Relaxed structures from a DFT study of the reaction SnH2* → Sn* + H2(g) (elimination from an adsorbed fragment; the group's H leaves with one of its own H atoms) bridging neighbouring atoms of two dimers in one row (Si and Si) on otherwise H-covered Si(001)-2×1

They can include metastable forms, forms that only their symmetry keeps from distorting, and reference structures, such as a clean host or a free molecule. Many lattices were held, and may come from another functional. Learned potentials proposed many of the starting structures, and made any amorphous part.

A slab (48 H, 112 Si and 1 Sn atoms), relaxed in r2SCAN+rVV10 with the first 64 atoms held:
161
Lattice="15.3748 0 0 0 15.3748 0 0 0 25" pbc="T T F"
H 1.922 0.789 6
H 5.766 0.789 6
H 9.609 0.789 6
H 13.453 0.789 6
H 1.922 3.055 6
H 5.766 3.055 6
H 9.609 3.055 6
H 13.453 3.055 6
H 1.922 4.633 6
H 5.766 4.633 6
H 9.609 4.633 6
H 13.453 4.633 6
H 1.922 6.899 6
H 5.766 6.899 6
H 9.609 6.899 6
H 13.453 6.899 6
H 1.922 8.476 6
H 5.766 8.476 6
H 9.609 8.476 6
H 13.453 8.476 6
H 1.922 10.742 6
H 5.766 10.742 6
H 9.609 10.742 6
H 13.453 10.742 6
H 1.922 12.32 6
H 5.766 12.32 6
H 9.609 12.32 6
H 13.453 12.32 6
H 1.922 14.586 6
H 5.766 14.586 6
H 9.609 14.586 6
H 13.453 14.586 6
Si 1.922 1.922 6.968
Si 5.766 1.922 6.968
Si 9.609 1.922 6.968
Si 13.453 1.922 6.968
Si 1.922 5.766 6.968
Si 5.766 5.766 6.968
Si 9.609 5.766 6.968
Si 13.453 5.766 6.968
Si 1.922 9.609 6.968
Si 5.766 9.609 6.968
Si 9.609 9.609 6.968
Si 13.453 9.609 6.968
Si 1.922 13.453 6.968
Si 5.766 13.453 6.968
Si 9.609 13.453 6.968
Si 13.453 13.453 6.968
Si 0 1.922 8.327
Si 3.844 1.922 8.327
Si 7.687 1.922 8.327
Si 11.531 1.922 8.327
Si 0 5.766 8.327
Si 3.844 5.766 8.327
Si 7.687 5.766 8.327
Si 11.531 5.766 8.327
Si 0 9.609 8.327
Si 3.844 9.609 8.327
Si 7.687 9.609 8.327
Si 11.531 9.609 8.327
Si 0 13.453 8.327
Si 3.844 13.453 8.327
Si 7.687 13.453 8.327
Si 11.531 13.453 8.327
Si 15.334 -0.001 9.685
Si 3.877 3.846 9.689
Si 7.652 3.845 9.689
Si 11.548 3.849 9.696
Si 15.334 3.845 9.685
Si 3.874 7.682 9.676
Si 7.655 7.684 9.676
Si 11.582 7.675 9.667
Si 15.347 7.686 9.681
Si 3.874 11.537 9.676
Si 7.655 11.535 9.676
Si 11.581 11.544 9.667
Si 15.346 11.533 9.681
Si 3.877 15.372 9.689
Si 7.651 15.373 9.689
Si 11.547 15.369 9.696
Si 9.628 7.653 10.917
Si 9.627 11.565 10.917
Si 1.916 0.001 10.954
Si 1.917 3.843 10.954
Si 9.591 3.858 10.986
Si 1.926 7.687 10.954
Si 1.925 11.532 10.954
Si 9.591 15.36 10.987
Si 5.768 3.849 11.138
Si 13.443 3.846 11.13
Si 5.76 7.674 11.109
Si 13.46 7.682 11.119
Si 5.76 11.545 11.108
Si 13.46 11.536 11.118
Si 5.768 15.369 11.138
Si 13.442 15.372 11.13
Si 9.701 9.609 12.134
Si 1.914 1.922 12.269
Si 9.597 1.922 12.282
Si 1.913 5.765 12.268
Si 9.576 5.79 12.318
Si 1.942 9.61 12.268
Si 9.575 13.427 12.319
Si 1.913 13.454 12.268
Si 5.762 1.922 12.533
Si 13.441 1.922 12.53
Si 5.766 5.775 12.548
Si 13.44 5.769 12.534
Si 5.76 9.61 12.466
Si 13.478 9.61 12.506
Si 5.766 13.443 12.548
Si 13.439 13.448 12.534
Si 7.87 9.608 13.512
Si 11.439 9.609 13.709
Si 0.101 1.922 13.762
Si 3.726 1.922 13.763
Si 7.788 1.921 13.778
Si 11.41 1.922 13.774
Si 0.103 5.768 13.764
Si 3.724 5.765 13.76
Si 11.407 5.777 13.784
Si 0.125 9.61 13.752
Si 3.758 9.61 13.764
Si 11.406 13.439 13.785
Si 0.102 13.451 13.765
Si 3.723 13.454 13.761
Si 7.767 5.814 13.855
Si 7.766 13.403 13.856
Si 0.709 0 14.98
Si 3.116 0 14.981
Si 0.711 3.845 14.98
Si 3.118 3.844 14.98
Si 8.392 3.847 15.01
Si 10.802 3.847 14.995
Si 0.722 7.691 14.977
Si 3.13 7.689 14.978
Si 10.798 7.728 14.962
Si 8.393 7.837 14.971
Si 8.392 11.379 14.972
Si 0.721 11.528 14.977
Si 3.129 11.53 14.978
Si 10.797 11.488 14.963
Si 8.392 15.37 15.01
Si 10.802 15.37 14.994
H 0.176 0 16.374
H 3.65 0 16.375
H 7.878 0.032 16.411
H 11.339 0.001 16.387
H 0.177 3.844 16.374
H 3.652 3.846 16.374
H 7.877 3.81 16.411
H 11.339 3.843 16.387
H 0.189 7.7 16.371
H 3.66 7.682 16.373
H 11.341 7.771 16.352
H 11.34 11.446 16.354
H 0.187 11.518 16.371
H 3.659 11.537 16.373
Sn 7.596 9.607 16.782
H 5.877 9.607 16.889
H 8.233 9.607 18.382

A slab (48 H, 112 Si and 1 Sn atoms), relaxed in r2SCAN+rVV10 with the first 64 atoms held:
161
Lattice="15.3748 0 0 0 15.3748 0 0 0 25" pbc="T T F"
H 1.922 0.789 6
H 5.766 0.789 6
H 9.609 0.789 6
H 13.453 0.789 6
H 1.922 3.055 6
H 5.766 3.055 6
H 9.609 3.055 6
H 13.453 3.055 6
H 1.922 4.633 6
H 5.766 4.633 6
H 9.609 4.633 6
H 13.453 4.633 6
H 1.922 6.899 6
H 5.766 6.899 6
H 9.609 6.899 6
H 13.453 6.899 6
H 1.922 8.476 6
H 5.766 8.476 6
H 9.609 8.476 6
H 13.453 8.476 6
H 1.922 10.742 6
H 5.766 10.742 6
H 9.609 10.742 6
H 13.453 10.742 6
H 1.922 12.32 6
H 5.766 12.32 6
H 9.609 12.32 6
H 13.453 12.32 6
H 1.922 14.586 6
H 5.766 14.586 6
H 9.609 14.586 6
H 13.453 14.586 6
Si 1.922 1.922 6.968
Si 5.766 1.922 6.968
Si 9.609 1.922 6.968
Si 13.453 1.922 6.968
Si 1.922 5.766 6.968
Si 5.766 5.766 6.968
Si 9.609 5.766 6.968
Si 13.453 5.766 6.968
Si 1.922 9.609 6.968
Si 5.766 9.609 6.968
Si 9.609 9.609 6.968
Si 13.453 9.609 6.968
Si 1.922 13.453 6.968
Si 5.766 13.453 6.968
Si 9.609 13.453 6.968
Si 13.453 13.453 6.968
Si 0 1.922 8.327
Si 3.844 1.922 8.327
Si 7.687 1.922 8.327
Si 11.531 1.922 8.327
Si 0 5.766 8.327
Si 3.844 5.766 8.327
Si 7.687 5.766 8.327
Si 11.531 5.766 8.327
Si 0 9.609 8.327
Si 3.844 9.609 8.327
Si 7.687 9.609 8.327
Si 11.531 9.609 8.327
Si 0 13.453 8.327
Si 3.844 13.453 8.327
Si 7.687 13.453 8.327
Si 11.531 13.453 8.327
Si 15.334 -0.001 9.685
Si 3.877 3.846 9.689
Si 7.651 3.846 9.689
Si 11.547 3.849 9.696
Si 15.334 3.845 9.685
Si 3.873 7.682 9.676
Si 7.654 7.684 9.676
Si 11.581 7.674 9.666
Si 15.347 7.686 9.681
Si 3.873 11.537 9.676
Si 7.654 11.535 9.676
Si 11.581 11.544 9.666
Si 15.346 11.532 9.681
Si 3.877 15.372 9.689
Si 7.651 15.373 9.689
Si 11.547 15.369 9.696
Si 9.627 7.653 10.916
Si 9.627 11.565 10.915
Si 1.916 0 10.954
Si 1.917 3.844 10.954
Si 9.591 3.858 10.987
Si 1.924 7.688 10.955
Si 1.924 11.531 10.955
Si 9.59 15.36 10.987
Si 5.768 3.848 11.138
Si 13.442 3.846 11.129
Si 5.759 7.673 11.108
Si 13.459 7.682 11.118
Si 5.759 11.545 11.108
Si 13.459 11.536 11.118
Si 5.768 15.369 11.138
Si 13.442 15.372 11.129
Si 9.699 9.609 12.131
Si 1.915 1.922 12.269
Si 9.598 1.922 12.283
Si 1.913 5.765 12.268
Si 9.577 5.791 12.317
Si 1.94 9.609 12.271
Si 9.576 13.427 12.317
Si 1.913 13.453 12.268
Si 5.762 1.922 12.533
Si 13.443 1.922 12.529
Si 5.765 5.775 12.548
Si 13.441 5.77 12.533
Si 5.756 9.609 12.465
Si 13.478 9.609 12.506
Si 5.765 13.442 12.548
Si 13.44 13.448 12.533
Si 7.867 9.609 13.508
Si 11.438 9.609 13.707
Si 0.102 1.922 13.762
Si 3.726 1.922 13.764
Si 7.789 1.922 13.779
Si 11.412 1.922 13.773
Si 0.102 5.767 13.764
Si 3.723 5.766 13.762
Si 11.408 5.777 13.784
Si 0.123 9.609 13.755
Si 3.756 9.609 13.767
Si 11.407 13.441 13.784
Si 0.102 13.451 13.764
Si 3.723 13.453 13.761
Si 7.768 5.814 13.854
Si 7.768 13.404 13.855
Si 0.71 0 14.979
Si 3.117 0 14.98
Si 0.71 3.844 14.979
Si 3.117 3.844 14.98
Si 8.394 3.848 15.011
Si 10.804 3.847 14.994
Si 0.719 7.69 14.978
Si 3.126 7.689 14.98
Si 10.8 7.729 14.962
Si 8.395 7.839 14.967
Si 8.396 11.379 14.967
Si 0.718 11.529 14.978
Si 3.126 11.53 14.98
Si 10.8 11.489 14.962
Si 8.394 15.371 15.011
Si 10.804 15.372 14.994
H 0.177 0 16.373
H 3.65 -0.001 16.374
H 7.879 0.031 16.412
H 11.342 0.001 16.387
H 0.176 3.843 16.374
H 3.65 3.846 16.375
H 7.879 3.813 16.412
H 11.342 3.843 16.387
H 0.183 7.697 16.371
H 3.657 7.684 16.375
H 11.341 7.772 16.353
H 11.342 11.448 16.354
H 0.183 11.52 16.371
H 3.656 11.537 16.376
H 5.845 9.613 16.791
Sn 7.567 9.609 16.762
H 8.122 9.608 18.394

A slab (48 H, 112 Si and 1 Sn atoms), relaxed in r2SCAN+rVV10 with the first 64 atoms held:
161
Lattice="15.3748 0 0 0 15.3748 0 0 0 25" pbc="T T F"
H 1.922 0.789 6
H 5.766 0.789 6
H 9.609 0.789 6
H 13.453 0.789 6
H 1.922 3.055 6
H 5.766 3.055 6
H 9.609 3.055 6
H 13.453 3.055 6
H 1.922 4.633 6
H 5.766 4.633 6
H 9.609 4.633 6
H 13.453 4.633 6
H 1.922 6.899 6
H 5.766 6.899 6
H 9.609 6.899 6
H 13.453 6.899 6
H 1.922 8.476 6
H 5.766 8.476 6
H 9.609 8.476 6
H 13.453 8.476 6
H 1.922 10.742 6
H 5.766 10.742 6
H 9.609 10.742 6
H 13.453 10.742 6
H 1.922 12.32 6
H 5.766 12.32 6
H 9.609 12.32 6
H 13.453 12.32 6
H 1.922 14.586 6
H 5.766 14.586 6
H 9.609 14.586 6
H 13.453 14.586 6
Si 1.922 1.922 6.968
Si 5.766 1.922 6.968
Si 9.609 1.922 6.968
Si 13.453 1.922 6.968
Si 1.922 5.766 6.968
Si 5.766 5.766 6.968
Si 9.609 5.766 6.968
Si 13.453 5.766 6.968
Si 1.922 9.609 6.968
Si 5.766 9.609 6.968
Si 9.609 9.609 6.968
Si 13.453 9.609 6.968
Si 1.922 13.453 6.968
Si 5.766 13.453 6.968
Si 9.609 13.453 6.968
Si 13.453 13.453 6.968
Si 0 1.922 8.327
Si 3.844 1.922 8.327
Si 7.687 1.922 8.327
Si 11.531 1.922 8.327
Si 0 5.766 8.327
Si 3.844 5.766 8.327
Si 7.687 5.766 8.327
Si 11.531 5.766 8.327
Si 0 9.609 8.327
Si 3.844 9.609 8.327
Si 7.687 9.609 8.327
Si 11.531 9.609 8.327
Si 0 13.453 8.327
Si 3.844 13.453 8.327
Si 7.687 13.453 8.327
Si 11.531 13.453 8.327
Si 15.335 -0.001 9.684
Si 3.879 3.846 9.689
Si 7.652 3.846 9.689
Si 11.548 3.849 9.694
Si 15.335 3.844 9.684
Si 3.875 7.683 9.678
Si 7.654 7.683 9.676
Si 11.578 7.675 9.667
Si 15.345 7.686 9.68
Si 3.875 11.535 9.678
Si 7.654 11.535 9.677
Si 11.578 11.543 9.667
Si 15.345 11.533 9.68
Si 3.879 15.372 9.69
Si 7.652 15.373 9.689
Si 11.548 15.369 9.695
Si 9.624 7.654 10.918
Si 9.625 11.564 10.918
Si 1.917 0.001 10.953
Si 1.917 3.843 10.953
Si 9.592 3.856 10.985
Si 1.924 7.686 10.953
Si 1.924 11.533 10.953
Si 9.591 15.361 10.985
Si 5.77 3.85 11.14
Si 13.443 3.845 11.127
Si 5.762 7.675 11.113
Si 13.457 7.682 11.117
Si 5.762 11.543 11.113
Si 13.457 11.536 11.116
Si 5.77 15.368 11.141
Si 13.443 15.373 11.127
Si 9.679 9.609 12.138
Si 1.916 1.922 12.269
Si 9.598 1.922 12.282
Si 1.914 5.764 12.267
Si 9.577 5.788 12.314
Si 1.93 9.609 12.266
Si 9.577 13.43 12.315
Si 1.914 13.454 12.267
Si 5.764 1.922 12.534
Si 13.443 1.922 12.527
Si 13.438 5.769 12.53
Si 5.764 9.609 12.476
Si 13.467 9.609 12.503
Si 13.439 13.449 12.53
Si 5.773 5.777 12.553
Si 5.773 13.441 12.554
Si 7.866 9.608 13.545
Si 11.427 9.609 13.703
Si 0.102 1.922 13.76
Si 3.727 1.922 13.763
Si 7.791 1.921 13.78
Si 11.413 1.922 13.772
Si 0.1 5.765 13.76
Si 3.725 5.763 13.76
Si 11.406 5.775 13.781
Si 0.113 9.609 13.751
Si 3.746 9.609 13.758
Si 11.406 13.443 13.781
Si 0.1 13.453 13.76
Si 3.725 13.455 13.76
Si 7.781 5.82 13.858
Si 7.781 13.397 13.859
Si 0.709 0 14.978
Si 3.116 0 14.98
Si 0.709 3.844 14.979
Si 3.116 3.843 14.981
Si 8.396 3.848 15.01
Si 10.805 3.846 14.993
Si 0.708 7.689 14.974
Si 3.114 7.686 14.97
Si 10.787 7.729 14.954
Si 8.375 7.842 15.002
Si 8.376 11.374 15.002
Si 0.708 11.53 14.974
Si 3.113 11.533 14.97
Si 10.788 11.489 14.954
Si 8.396 15.37 15.01
Si 10.806 15.372 14.993
H 5.689 9.587 16.094
H 11.35 7.769 16.34
H 11.35 11.451 16.341
H 0.176 -0.001 16.372
H 3.649 -0.001 16.375
H 7.882 0.031 16.412
H 11.346 0.001 16.385
H 0.175 3.844 16.373
H 3.649 3.846 16.375
H 7.881 3.813 16.412
H 11.346 3.843 16.385
H 0.178 7.696 16.37
H 3.642 7.68 16.368
H 0.178 11.521 16.37
H 3.641 11.539 16.368
H 5.58 9.627 16.848
Sn 7.967 9.608 17.076

A slab (46 H, 112 Si and 1 Sn atoms), relaxed in r2SCAN+rVV10 with the first 64 atoms held:
159
Lattice="15.3748 0 0 0 15.3748 0 0 0 25" pbc="T T F"
H 1.922 0.789 6
H 5.766 0.789 6
H 9.609 0.789 6
H 13.453 0.789 6
H 1.922 3.055 6
H 5.766 3.055 6
H 9.609 3.055 6
H 13.453 3.055 6
H 1.922 4.633 6
H 5.766 4.633 6
H 9.609 4.633 6
H 13.453 4.633 6
H 1.922 6.899 6
H 5.766 6.899 6
H 9.609 6.899 6
H 13.453 6.899 6
H 1.922 8.476 6
H 5.766 8.476 6
H 9.609 8.476 6
H 13.453 8.476 6
H 1.922 10.742 6
H 5.766 10.742 6
H 9.609 10.742 6
H 13.453 10.742 6
H 1.922 12.32 6
H 5.766 12.32 6
H 9.609 12.32 6
H 13.453 12.32 6
H 1.922 14.586 6
H 5.766 14.586 6
H 9.609 14.586 6
H 13.453 14.586 6
Si 1.922 1.922 6.968
Si 5.766 1.922 6.968
Si 9.609 1.922 6.968
Si 13.453 1.922 6.968
Si 1.922 5.766 6.968
Si 5.766 5.766 6.968
Si 9.609 5.766 6.968
Si 13.453 5.766 6.968
Si 1.922 9.609 6.968
Si 5.766 9.609 6.968
Si 9.609 9.609 6.968
Si 13.453 9.609 6.968
Si 1.922 13.453 6.968
Si 5.766 13.453 6.968
Si 9.609 13.453 6.968
Si 13.453 13.453 6.968
Si 0 1.922 8.327
Si 3.844 1.922 8.327
Si 7.687 1.922 8.327
Si 11.531 1.922 8.327
Si 0 5.766 8.327
Si 3.844 5.766 8.327
Si 7.687 5.766 8.327
Si 11.531 5.766 8.327
Si 0 9.609 8.327
Si 3.844 9.609 8.327
Si 7.687 9.609 8.327
Si 11.531 9.609 8.327
Si 0 13.453 8.327
Si 3.844 13.453 8.327
Si 7.687 13.453 8.327
Si 11.531 13.453 8.327
Si 7.656 -0.001 9.688
Si 15.339 0 9.684
Si 3.883 3.846 9.689
Si 7.656 3.845 9.688
Si 11.554 3.848 9.692
Si 15.34 3.844 9.684
Si 3.869 7.681 9.672
Si 7.654 7.686 9.678
Si 11.57 7.682 9.677
Si 15.345 7.685 9.679
Si 3.87 11.537 9.672
Si 7.655 11.533 9.678
Si 11.57 11.536 9.677
Si 15.345 11.533 9.678
Si 3.883 15.372 9.689
Si 11.554 15.371 9.692
Si 9.612 7.666 10.945
Si 9.613 11.551 10.945
Si 1.922 0.001 10.953
Si 1.922 3.843 10.953
Si 9.599 3.853 10.978
Si 1.923 7.686 10.953
Si 1.923 11.532 10.953
Si 9.599 15.365 10.978
Si 13.449 0 11.125
Si 5.773 3.849 11.138
Si 13.449 3.843 11.126
Si 5.755 7.666 11.1
Si 13.459 7.68 11.115
Si 13.459 11.538 11.114
Si 5.755 11.552 11.099
Si 5.773 15.369 11.139
Si 9.694 9.609 12.214
Si 1.92 1.922 12.268
Si 9.603 1.922 12.279
Si 1.919 5.764 12.267
Si 9.585 5.78 12.308
Si 1.937 9.609 12.264
Si 9.586 13.437 12.307
Si 1.92 13.453 12.267
Si 5.741 9.609 12.44
Si 5.769 1.922 12.533
Si 13.446 1.921 12.528
Si 5.776 5.777 12.548
Si 13.449 5.765 12.527
Si 13.486 9.609 12.493
Si 5.776 13.441 12.548
Si 13.449 13.452 12.526
Si 7.801 9.609 13.575
Si 11.468 9.608 13.731
Si 0.106 1.922 13.761
Si 3.732 1.922 13.762
Si 7.796 1.922 13.777
Si 11.415 1.922 13.771
Si 0.108 5.765 13.761
Si 3.731 5.764 13.759
Si 7.787 5.824 13.842
Si 11.418 5.766 13.772
Si 0.124 9.609 13.751
Si 3.757 9.609 13.757
Si 7.788 13.393 13.841
Si 0.108 13.452 13.76
Si 3.732 13.453 13.759
Si 11.419 13.451 13.771
Si 0.715 0 14.978
Si 3.122 -0.001 14.978
Si 0.715 3.843 14.979
Si 3.123 3.844 14.98
Si 10.806 3.845 14.991
Si 8.397 3.852 15
Si 0.721 7.689 14.972
Si 3.129 7.688 14.971
Si 10.834 7.716 14.96
Si 8.437 7.786 15.03
Si 8.438 11.431 15.03
Si 0.722 11.529 14.972
Si 3.13 11.529 14.973
Si 10.835 11.501 14.96
Si 8.397 15.365 14.999
Si 10.807 15.373 14.989
Sn 6.907 9.608 16.226
H 11.39 7.743 16.344
H 11.392 11.475 16.343
H 7.883 0.02 16.4
H 11.346 -0.001 16.381
H 0.183 3.844 16.373
H 3.657 3.847 16.374
H 7.883 3.821 16.401
H 11.346 3.845 16.383
H 0.192 7.697 16.368
H 3.653 7.687 16.369
H 0.193 11.52 16.368
H 3.655 11.53 16.37
H 0.182 15.373 16.372
H 3.655 15.371 16.373
